Relaxed structures from a DFT study of Cr on Ga's site at the Ga core of the 90° Shockley partial in GaAs (F-43m)

They can include metastable forms and reference structures, such as a clean host or a free molecule. Learned potentials proposed many of the starting structures, and made any amorphous part.

The defect in the dipole's cell (As288CrGa287, charge +1, net moment 2 μB), relaxed in r2SCAN:
576
Lattice="19.6274 -19.6999 0.0151 21.968 19.6999 -0.0305 0 0 16.0337" pbc="T T T"
As 15.68 -13.532 0.01
Ga 18 -12.709 0.01
As 10.986 -10.249 0.021
As 17.972 -10.25 0.009
Ga 20.29 -9.431 0.006
As 20.328 -6.974 0.008
As 27.203 -6.99 0
Ga 22.645 -6.15 0.004
Ga 29.507 -6.202 0.019
Ga 15.714 -6.145 0.006
Ga 8.637 -6.046 0.015
As 15.849 -3.689 0.005
As 22.767 -3.69 0.003
As 29.563 -3.744 0.012
Ga 3.798 -2.866 0.004
Ga 18.201 -2.87 0.007
Ga 25.086 -2.862 -0.006
As 18.514 -0.422 0.016
Ga 1.091 0.419 0.011
Ga 20.841 0.424 -0.006
Ga 7.83 0.479 0.007
As 35.444 2.827 0.002
As 21.139 2.872 -0.001
Ga 16.635 3.739 0
Ga 23.472 3.712 -0.005
Ga 37.754 3.711 -0.015
As 30.603 6.109 0.03
As 16.706 6.175 0.005
As 23.586 6.168 -0.002
Ga 19.001 6.986 -0.002
Ga 25.918 6.987 0.002
Ga 32.94 6.961 -0.001
As 12.134 9.409 -0.013
As 19.022 9.433 0.002
As 25.96 9.452 -0.003
Ga 14.431 10.203 0.026
Ga 21.32 10.262 -0.007
Ga 28.289 10.286 0.009
As 21.28 12.717 -0.011
As 28.279 12.761 -0.009
Ga 16.689 13.461 -0.01
Ga 23.583 13.542 -0.015
As 23.465 15.998 -0.027
Ga 18.847 16.798 -0.023
As 3.432 -0.413 0.055
Ga 30.586 3.622 0.084
As 14.405 12.641 0.068
Ga 31.873 -3.017 0.215
Ga 13.871 0.585 0.241
As 32.43 -0.627 0.723
Ga 11.593 0.562 1.22
As 34.723 -0.618 1.739
As 12.305 -3.617 1.847
As 28.789 -0.474 1.948
Ga 24.324 0.429 1.933
As 10.961 2.901 1.867
Ga 8.703 7.013 1.943
As 16.98 -16.816 2.009
Ga 19.282 -15.982 2.011
As 19.168 -13.531 2.011
As 26.043 -13.497 1.991
Ga 14.473 -12.746 2.016
Ga 21.471 -12.709 2.007
As 14.471 -10.266 2.013
As 21.44 -10.256 2.007
As 28.308 -10.258 1.989
Ga 30.617 -9.509 2.001
Ga 9.822 -9.381 2.025
Ga 16.805 -9.436 2.017
Ga 23.741 -9.429 2.007
As 30.607 -7.083 2.008
As 16.849 -6.969 2.025
As 23.772 -6.979 2.007
As 9.849 -6.886 2.011
Ga 19.184 -6.153 2.016
Ga 26.076 -6.174 2.002
Ga 12.217 -6.079 1.977
As 5.013 -3.668 2.017
As 19.314 -3.693 2.023
As 26.168 -3.717 1.999
Ga 35.105 -3.037 2.007
Ga 14.705 -2.851 2.006
Ga 21.648 -2.858 2.005
Ga 28.471 -2.932 2.013
Ga 7.331 -2.798 2.037
As 21.968 -0.409 1.987
Ga 4.608 0.435 2.045
Ga 17.46 0.41 2.046
Ga 39.269 0.432 1.968
As 4.229 2.881 1.992
As 17.707 2.864 2.007
As 24.635 2.875 1.988
Ga 34.153 3.575 2.007
Ga 20.015 3.697 2.005
Ga 27.008 3.674 1.997
Ga 6.478 3.768 1.95
Ga 13.205 3.803 1.955
As 27.09 6.144 2
As 34.101 6.076 1.994
As 13.264 6.223 1.996
As 20.126 6.152 2.003
Ga 29.438 6.949 2.038
Ga 15.571 6.975 2.008
Ga 22.435 6.987 2.002
As 15.579 9.412 2.025
As 22.474 9.445 1.999
As 29.468 9.439 2.012
Ga 17.87 10.235 2.007
Ga 24.789 10.273 1.998
As 17.832 12.684 2.006
As 24.765 12.734 1.991
Ga 20.116 13.521 1.994
Ga 27.084 13.57 1.994
As 20.003 15.975 1.982
Ga 22.281 16.815 1.977
As 21.956 19.273 1.98
Ga 32.892 -6.304 2.115
As 15.154 -0.417 2.07
As 6.998 -0.342 2.148
As 31.707 2.773 2.137
As 32.854 -3.873 2.239
Ga 31.033 0.398 2.452
As 11.648 -0.371 3.611
Ga 11.175 -2.795 3.886
As 38.072 -0.431 3.91
Ga 27.644 0.407 3.902
Ga 35.689 0.416 3.877
Ga 9.886 3.803 3.898
As 9.851 6.23 3.937
As 20.437 -16.821 4.013
Ga 22.723 -15.983 4.013
As 15.676 -13.544 4.016
As 22.615 -13.537 4.012
Ga 17.998 -12.718 4.014
Ga 24.904 -12.713 4.007
As 10.983 -10.26 4.024
As 17.974 -10.261 4.016
As 24.866 -10.27 4.009
Ga 27.162 -9.477 3.998
Ga 13.313 -9.406 4.017
Ga 20.291 -9.439 4.013
As 20.333 -6.983 4.014
As 27.161 -7.045 4.006
As 13.345 -6.925 4.01
Ga 29.47 -6.335 4.011
Ga 22.644 -6.152 4.009
Ga 15.696 -6.122 4.032
Ga 8.676 -6.023 4.018
As 29.461 -3.92 4.001
As 36.236 -3.77 4.03
As 22.764 -3.697 4.006
As 8.691 -3.514 4.003
Ga 3.785 -2.882 4.014
Ga 18.177 -2.854 4.028
Ga 25.077 -2.875 4
As 3.443 -0.426 4.007
As 25.345 -0.421 3.974
Ga 1.121 0.426 3.99
Ga 20.863 0.422 4.022
As 28.147 2.83 4.024
As 14.272 2.875 3.956
As 21.15 2.871 4.004
As 35.414 2.858 3.994
As 7.596 3.016 3.98
Ga 16.579 3.684 4.004
Ga 23.484 3.704 3.996
Ga 37.752 3.699 3.976
As 16.678 6.137 4.012
As 23.594 6.165 4
Ga 32.939 6.946 4.006
Ga 12.142 7.015 3.999
Ga 18.98 6.96 4.006
Ga 25.925 6.988 4.001
As 12.131 9.44 4.008
As 19.012 9.412 4.006
As 25.97 9.458 3.999
Ga 14.441 10.191 4.037
Ga 21.31 10.25 4.003
Ga 28.301 10.298 4.008
As 21.275 12.706 3.998
As 28.307 12.782 3.994
Ga 16.689 13.479 4.018
Ga 23.577 13.531 3.993
As 23.456 15.986 3.983
Ga 18.849 16.817 3.978
As 15.805 -3.657 4.051
As 18.509 -0.409 4.076
Ga 13.996 0.416 4.05
Ga 30.568 3.614 4.131
As 30.595 6.1 4.071
As 14.423 12.62 4.078
Ga 31.669 -3.044 4.243
Ga 7.991 0.624 4.2
As 31.152 -0.639 4.77
Ga 10.395 0.614 5.452
As 28.849 -0.622 5.761
As 34.774 -0.481 5.924
Ga 39.245 0.421 5.923
As 10.938 2.955 5.913
As 16.958 -16.824 6.013
Ga 19.269 -15.994 6.015
As 19.159 -13.54 6.02
As 26.048 -13.502 6.019
Ga 14.509 -12.708 6.022
Ga 21.465 -12.719 6.018
As 21.432 -10.265 6.019
As 28.312 -10.262 6
As 14.491 -10.243 6.016
Ga 30.613 -9.485 6.029
Ga 9.819 -9.398 6.03
Ga 16.821 -9.429 6.02
Ga 23.732 -9.44 6.011
As 30.606 -7.056 6.038
As 16.865 -6.971 6.021
As 23.758 -6.992 6.015
As 9.829 -6.907 6.027
Ga 19.196 -6.154 6.019
Ga 26.063 -6.203 6.012
Ga 12.178 -6.067 6.015
As 26.13 -3.757 6.012
As 5.009 -3.698 6.009
As 19.327 -3.699 6.018
As 12.226 -3.576 5.997
Ga 28.427 -3.027 5.986
Ga 21.659 -2.863 6.014
Ga 35.078 -2.945 6.016
Ga 7.332 -2.849 6
As 21.981 -0.416 6.017
Ga 4.5 0.436 6.014
Ga 24.301 0.439 5.997
As 4.239 2.887 5.999
As 17.689 2.862 6.013
As 24.617 2.883 6.008
Ga 13.251 3.723 5.98
Ga 20.01 3.688 6.005
Ga 26.974 3.7 6.001
Ga 34.232 3.692 6.036
Ga 6.502 3.76 6.024
As 20.121 6.146 6.009
As 13.257 6.167 5.994
As 27.076 6.16 6.013
As 34.153 6.154 6.01
Ga 8.712 7.001 5.962
Ga 15.559 6.96 6.02
Ga 22.434 6.976 6.004
Ga 29.42 6.972 6.048
As 15.576 9.4 6.039
As 22.471 9.435 6.005
As 29.457 9.449 6.021
Ga 17.871 10.22 6.011
Ga 24.786 10.257 6.003
As 17.841 12.665 6.009
As 24.756 12.718 5.996
Ga 20.119 13.528 6
Ga 27.074 13.543 5.994
As 20.006 15.986 5.986
Ga 22.288 16.824 5.986
As 21.973 19.283 5.956
Ga 32.901 -6.293 6.092
Ga 14.641 -2.791 6.056
As 6.814 -0.416 6.077
Ga 17.308 0.419 6.068
As 32.867 -3.859 6.172
As 14.9 -0.336 6.188
As 31.906 2.825 6.151
Ga 32.548 0.443 6.459
As 10.173 -0.416 7.701
Ga 10.827 -2.815 7.925
As 25.504 -0.42 7.939
Ga 27.897 0.419 7.897
Ga 35.926 0.392 7.878
Ga 9.869 3.785 7.947
As 20.433 -16.824 8.018
Ga 22.721 -15.991 8.021
As 15.68 -13.534 8.029
As 22.624 -13.536 8.018
Ga 18 -12.711 8.027
Ga 24.904 -12.676 8.012
As 10.981 -10.251 8.04
As 17.973 -10.252 8.028
As 24.88 -10.234 8.013
Ga 13.316 -9.419 8.019
Ga 20.291 -9.433 8.024
Ga 27.185 -9.439 8.005
As 20.331 -6.975 8.027
As 27.205 -6.991 8.016
As 13.358 -6.945 8.001
Ga 29.508 -6.202 8.036
Ga 8.6 -6.131 8.036
Ga 15.707 -6.142 8.021
Ga 22.646 -6.15 8.021
As 36.227 -3.796 8.003
As 8.508 -3.672 8.037
As 15.829 -3.685 8.017
As 22.77 -3.69 8.02
As 29.563 -3.744 8.029
Ga 3.818 -2.869 8.025
Ga 18.191 -2.868 8.02
Ga 25.088 -2.862 8.012
As 18.52 -0.423 8.015
As 38.222 -0.438 7.958
Ga 1.119 0.42 8.014
Ga 20.845 0.423 8
As 35.442 2.827 8.018
As 7.628 2.89 8.005
As 21.138 2.871 8.013
As 28.183 2.858 7.983
As 14.36 2.994 8.016
Ga 23.47 3.708 8.01
Ga 37.754 3.71 8.002
Ga 16.644 3.75 8.02
As 30.601 6.107 8.047
As 9.842 6.212 7.965
As 16.711 6.184 8.024
As 23.581 6.163 8.014
Ga 12.142 6.983 7.998
Ga 19.006 6.991 8.016
Ga 25.911 6.976 8.018
Ga 32.938 6.959 8.017
As 12.135 9.412 8.005
As 19.025 9.437 8.019
As 25.948 9.437 8.014
Ga 14.432 10.205 8.044
Ga 21.323 10.265 8.01
Ga 28.274 10.258 8.026
As 21.284 12.721 8.005
As 28.248 12.723 8.011
Ga 16.69 13.462 8.007
Ga 23.588 13.544 8.002
As 23.479 16.001 7.989
Ga 18.847 16.797 7.993
As 3.478 -0.412 8.058
Ga 7.896 0.421 8.092
Ga 30.584 3.621 8.101
As 14.406 12.643 8.085
Ga 31.873 -3.017 8.232
Ga 13.888 0.611 8.288
As 32.428 -0.626 8.741
Ga 11.649 0.609 9.342
As 34.722 -0.617 9.755
As 12.243 -3.574 9.897
Ga 24.323 0.428 9.949
As 10.972 2.929 9.92
As 16.981 -16.818 10.023
Ga 19.284 -15.984 10.024
As 19.17 -13.533 10.025
As 26.042 -13.497 10.002
Ga 14.471 -12.743 10.034
Ga 21.474 -12.71 10.021
As 14.468 -10.261 10.03
As 21.442 -10.257 10.023
As 28.308 -10.256 10.007
Ga 30.618 -9.508 10.02
Ga 9.818 -9.389 10.05
Ga 16.804 -9.434 10.032
Ga 23.742 -9.429 10.02
As 30.608 -7.082 10.025
As 16.846 -6.967 10.037
As 23.773 -6.978 10.022
As 9.831 -6.897 10.04
Ga 19.182 -6.152 10.03
Ga 26.077 -6.174 10.018
Ga 12.183 -6.058 9.973
As 5.024 -3.672 10.04
As 19.311 -3.692 10.033
As 26.169 -3.717 10.016
Ga 35.105 -3.037 10.023
Ga 21.647 -2.856 10.019
Ga 28.472 -2.932 10.03
Ga 14.688 -2.816 10.005
As 28.788 -0.474 9.966
As 21.967 -0.408 10
Ga 39.274 0.431 9.974
As 4.23 2.876 10.01
As 17.716 2.868 10.024
As 24.634 2.874 10.004
Ga 34.153 3.576 10.024
Ga 20.02 3.699 10.022
Ga 27.007 3.672 10.014
Ga 6.477 3.767 9.977
Ga 13.214 3.822 9.992
As 27.088 6.141 10.017
As 34.1 6.077 10.013
As 13.273 6.238 10.021
As 20.128 6.154 10.02
Ga 8.701 7.015 9.966
Ga 15.578 6.985 10.029
Ga 22.436 6.988 10.019
As 15.584 9.419 10.043
As 22.473 9.445 10.017
As 29.464 9.433 10.032
Ga 17.874 10.24 10.025
Ga 24.788 10.271 10.017
As 17.834 12.687 10.023
As 24.763 12.732 10.011
Ga 20.119 13.523 10.011
Ga 27.081 13.566 10.018
As 20.005 15.977 9.996
Ga 22.284 16.816 9.989
As 21.965 19.274 9.978
Ga 32.893 -6.304 10.132
Ga 7.346 -2.803 10.084
As 15.205 -0.404 10.081
Ga 4.63 0.429 10.069
Ga 17.497 0.411 10.051
Ga 29.436 6.946 10.057
As 7.006 -0.347 10.208
As 31.706 2.774 10.154
As 32.854 -3.873 10.256
Ga 31.032 0.399 10.47
As 11.752 -0.368 11.668
As 38.079 -0.43 11.921
Ga 27.642 0.407 11.921
Ga 35.693 0.416 11.891
Ga 9.853 3.805 11.942
As 20.43 -16.822 12.028
Ga 22.716 -15.985 12.027
As 15.677 -13.543 12.03
As 22.614 -13.538 12.026
Ga 18 -12.717 12.028
Ga 24.901 -12.709 12.017
As 10.983 -10.256 12.047
As 17.974 -10.259 12.03
As 24.864 -10.267 12.022
Ga 27.161 -9.475 12.015
Ga 13.308 -9.388 12.028
Ga 20.292 -9.438 12.027
As 20.331 -6.981 12.029
As 27.161 -7.043 12.023
As 13.333 -6.898 12.01
Ga 29.47 -6.334 12.029
Ga 22.644 -6.152 12.025
Ga 15.691 -6.115 12.04
Ga 8.677 -5.995 12.05
As 29.461 -3.919 12.018
As 36.237 -3.769 12.046
As 15.795 -3.65 12.047
As 22.762 -3.696 12.021
Ga 3.773 -2.878 12.026
Ga 18.173 -2.85 12.036
Ga 25.076 -2.874 12.016
Ga 11.2 -2.759 11.98
As 3.42 -0.424 12.011
As 25.341 -0.42 11.992
Ga 1.109 0.424 11.998
Ga 20.872 0.423 12.04
As 28.147 2.831 12.042
As 14.287 2.868 11.976
As 21.154 2.873 12.022
As 35.415 2.858 12.01
As 7.565 3.013 11.998
Ga 16.583 3.684 12.021
Ga 23.486 3.705 12.013
Ga 37.753 3.699 11.991
As 16.683 6.138 12.03
As 9.847 6.234 11.96
As 23.596 6.166 12.018
Ga 32.94 6.949 12.027
Ga 12.139 7.017 12.022
Ga 18.983 6.961 12.024
Ga 25.927 6.99 12.018
As 12.131 9.442 12.027
As 19.013 9.413 12.024
As 25.972 9.46 12.017
Ga 21.31 10.25 12.022
Ga 28.303 10.304 12.027
As 21.273 12.705 12.016
As 28.311 12.789 12.017
Ga 16.69 13.48 12.034
Ga 23.574 13.53 12.012
As 23.448 15.984 11.997
Ga 18.851 16.818 11.993
As 8.697 -3.485 12.058
As 18.523 -0.407 12.093
Ga 14.053 0.397 12.069
Ga 30.568 3.615 12.149
As 30.596 6.102 12.09
Ga 14.441 10.193 12.055
As 14.424 12.621 12.095
Ga 31.67 -3.043 12.26
Ga 8.025 0.622 12.279
As 31.152 -0.639 12.787
Ga 10.265 0.615 13.309
As 28.849 -0.622 13.779
As 34.778 -0.481 13.94
Ga 39.244 0.42 13.939
As 10.939 2.917 13.923
As 16.956 -16.825 14.03
Ga 19.266 -15.993 14.032
As 19.159 -13.539 14.036
As 26.036 -13.486 14.034
Ga 14.51 -12.703 14.035
Ga 21.465 -12.718 14.033
As 21.431 -10.264 14.035
As 28.309 -10.258 14.019
As 14.49 -10.237 14.025
Ga 30.611 -9.484 14.047
Ga 16.821 -9.425 14.033
Ga 23.732 -9.44 14.027
As 16.862 -6.966 14.03
As 23.757 -6.992 14.031
As 9.843 -6.884 14.049
Ga 19.193 -6.151 14.033
Ga 26.062 -6.202 14.029
Ga 12.195 -6.044 14.039
As 26.128 -3.756 14.029
As 4.984 -3.695 14.022
As 19.323 -3.696 14.03
Ga 28.427 -3.027 14.003
Ga 21.656 -2.862 14.029
Ga 35.08 -2.945 14.033
Ga 7.281 -2.797 14.029
As 21.978 -0.414 14.041
Ga 4.434 0.428 14.043
Ga 24.299 0.44 14.018
As 4.215 2.888 14.018
As 17.696 2.862 14.03
As 24.618 2.885 14.027
Ga 13.232 3.709 13.987
Ga 20.013 3.688 14.023
Ga 26.975 3.703 14.019
Ga 6.47 3.782 14.013
As 20.124 6.146 14.027
As 13.256 6.158 14.009
As 27.079 6.165 14.03
As 34.155 6.154 14.027
Ga 8.705 7.006 13.978
Ga 15.555 6.956 14.035
Ga 22.436 6.977 14.022
As 22.472 9.435 14.023
As 29.463 9.459 14.039
Ga 17.869 10.218 14.028
Ga 24.787 10.259 14.021
As 17.839 12.664 14.026
As 24.756 12.718 14.015
Ga 20.116 13.527 14.017
Ga 27.071 13.552 14.013
As 20.002 15.985 14.003
Ga 22.282 16.825 14.001
As 21.967 19.285 13.971
Ga 9.822 -9.38 14.051
As 30.606 -7.055 14.056
Ga 32.901 -6.292 14.109
As 12.259 -3.557 14.084
Ga 14.662 -2.804 14.076
As 6.706 -0.387 14.076
Ga 17.328 0.418 14.09
Ga 34.234 3.692 14.053
Ga 29.422 6.979 14.066
As 15.575 9.397 14.056
As 32.868 -3.858 14.189
As 14.94 -0.35 14.206
As 31.908 2.825 14.167
Ga 32.551 0.443 14.475
As 10.045 -0.409 15.604
Ga 27.897 0.42 15.914
Ga 35.929 0.391 15.897
Ga 9.863 3.779 15.929
As 20.425 -16.823 16.039
Ga 22.711 -15.986 16.034
As 22.619 -13.532 16.038
Ga 24.9 -12.674 16.031
As 24.879 -10.232 16.034
Ga 13.322 -9.421 16.035
Ga 27.183 -9.437 16.023
As 13.368 -6.951 16.018
As 36.227 -3.797 16.02
As 8.534 -3.56 16.029
Cr 10.877 -2.687 15.998
As 25.504 -0.42 15.957
As 38.225 -0.437 15.979
As 7.603 2.93 15.996
As 28.184 2.859 15.999
As 14.352 2.973 16.021
As 9.839 6.208 15.976
Ga 12.139 6.98 16.007
